Relaxed point defects in Nb2AlCo3 (P63/mmc)

Each is one defect in a periodic cell, named by the atoms that it adds and removes. Nearby atoms may have rearranged, and its site needn't be the most stable one. Unless it was free, the lattice is the bulk crystal's, which may come from another functional.

One Nb vacancy (Al8Co24Nb15, net moment 49.5 μB), relaxed in r2SCAN:
47
Lattice="-4.8489 0 8.1089 -4.8489 0 -8.1089 4.8489 -8.3985 0" pbc="T T T"
Al -2.375 -4.22 -8.049
Co -1.229 -7.665 -6.036
Co -2.404 -5.639 -6.015
Co -3.66 -3.482 -6.018
Co -4.828 -1.446 -6.038
Nb -0.003 -5.6 -4.698
Nb -2.41 -1.417 -4.537
Al 0.019 -8.396 -3.998
Al -2.469 -4.237 -3.921
Nb -2.389 -7.024 -3.458
Nb -4.863 -2.777 -3.444
Co 0.016 -6.94 -1.972
Co -1.13 -4.911 -1.988
Co 1.213 -4.915 -1.985
Co -2.388 -2.736 -1.983
Co -6.08 -0.719 -1.969
Co -3.576 -0.725 -1.966
Co -1.216 -0.705 -1.968
Nb -2.454 -6.991 -0.479
Nb 2.508 -6.955 -0.483
Nb -4.854 -2.839 -0.471
Nb 0.018 -2.799 -0.5
Al 0.023 -8.389 0.047
Al -2.49 -4.245 -0.049
Al -4.833 -8.355 0.052
Co -4.883 -5.619 0.575
Nb -0.003 -5.587 0.571
Nb -7.242 -1.391 0.586
Nb -2.406 -1.414 0.569
Co -2.447 -5.636 2.031
Co -3.674 -3.506 2.031
Co -1.175 -3.484 2.032
Co -3.592 -7.665 2.079
Co -1.233 -7.673 2.081
Co 1.266 -7.681 2.075
Co -6.017 -3.495 2.098
Co -4.826 -1.445 2.079
Nb -0.023 -5.619 3.529
Nb -2.406 -1.402 3.545
Al 0.013 -8.39 4.123
Al -2.408 -4.208 4.085
Nb -4.838 -2.82 4.624
Nb -2.42 -6.991 4.673
Co 0.093 -6.874 6.138
Co -1.068 -4.896 6.126
Co -2.425 -2.77 6.129
Co -3.595 -0.729 6.14

One Co vacancy (Al8Co23Nb16, net moment 50.2 μB), relaxed in r2SCAN:
47
Lattice="-4.8489 0 8.1089 -4.8489 0 -8.1089 4.8489 -8.3985 0" pbc="T T T"
Co -1.259 -7.685 -6.082
Co -2.424 -5.63 -6.082
Co -3.676 -3.471 -6.082
Co -4.856 -1.425 -6.082
Nb -0.028 -5.604 -4.605
Nb -2.424 -1.396 -4.622
Al 0.01 -8.391 -4.068
Al -2.424 -4.192 -4.044
Nb -2.424 -6.992 -3.502
Nb -4.858 -2.803 -3.517
Co 1.175 -4.913 -2.051
Co 0 -6.95 -2.027
Co -3.674 -4.913 -2.004
Co -1.175 -4.913 -2.004
Co -2.424 -2.757 -2.006
Co -6.095 -0.723 -2.026
Co -3.602 -0.723 -2.028
Co -1.246 -0.723 -2.028
Nb 2.424 -6.992 -0.553
Nb -2.424 -7.019 -0.548
Nb -4.839 -2.803 -0.538
Nb -0.009 -2.803 -0.538
Al -4.839 -8.391 0.014
Al -0.01 -8.391 0.014
Al -2.424 -4.253 0.089
Nb -2.424 -1.397 0.539
Nb -4.877 -5.604 0.551
Nb 0.028 -5.604 0.551
Nb -7.273 -1.396 0.568
Co 1.259 -7.685 2.027
Co -3.567 -7.584 2.027
Co -1.281 -7.584 2.027
Co -6.022 -3.471 2.027
Co -3.685 -3.442 2.027
Co -1.164 -3.442 2.027
Co -4.842 -1.425 2.027
Nb 0.028 -5.604 3.504
Nb -2.424 -1.397 3.516
Al -0.01 -8.391 4.041
Al -2.424 -4.253 3.966
Nb -2.424 -7.019 4.603
Nb -4.839 -2.803 4.592
Co 0 -6.95 6.082
Co -1.175 -4.913 6.058
Co -2.424 -2.757 6.06
Co -3.602 -0.723 6.083
Al -2.424 -4.192 8.098

One Al vacancy (Al7Co24Nb16, net moment 52.6 μB), relaxed in r2SCAN:
47
Lattice="-4.8489 0 8.1089 -4.8489 0 -8.1089 4.8489 -8.3985 0" pbc="T T T"
Co -1.213 -7.699 -6.142
Co -2.421 -5.656 -6.084
Co -3.684 -3.467 -6.083
Co -4.849 -1.4 -6.142
Nb 0 -5.598 -4.612
Nb -2.426 -1.402 -4.612
Al -2.425 -4.199 -4.054
Al -4.849 -0.001 -4.071
Nb -2.426 -6.996 -3.497
Nb -4.849 -2.801 -3.502
Co 0 -6.958 -2.032
Co -3.684 -4.931 -2.026
Co -1.175 -4.921 -2.025
Co 1.175 -4.921 -2.025
Co -2.421 -2.743 -2.024
Co -6.11 -0.724 -2.032
Co -3.588 -0.724 -2.032
Co -1.213 -0.7 -1.967
Nb -2.449 -7.014 -0.541
Nb 2.449 -7.014 -0.541
Nb -4.849 -2.8 -0.53
Nb 0 -2.769 -0.545
Al -2.424 -4.199 0
Al 2.424 -4.199 0
Al -4.849 0 0
Nb -4.849 -5.63 0.545
Nb 0 -5.598 0.53
Nb -7.298 -1.385 0.541
Nb -2.4 -1.385 0.541
Co -3.636 -7.699 1.967
Co -1.261 -7.674 2.032
Co 1.261 -7.674 2.032
Co -2.427 -5.656 2.024
Co -6.024 -3.478 2.025
Co -3.674 -3.478 2.025
Co -1.165 -3.467 2.026
Co -4.849 -1.441 2.032
Nb 0 -5.597 3.502
Nb -2.423 -1.402 3.497
Al 0 -8.398 4.071
Al -2.424 -4.199 4.054
Nb -2.423 -6.996 4.612
Nb -4.849 -2.8 4.612
Co 0 -6.998 6.142
Co -1.165 -4.931 6.083
Co -2.427 -2.743 6.084
Co -3.636 -0.7 6.142
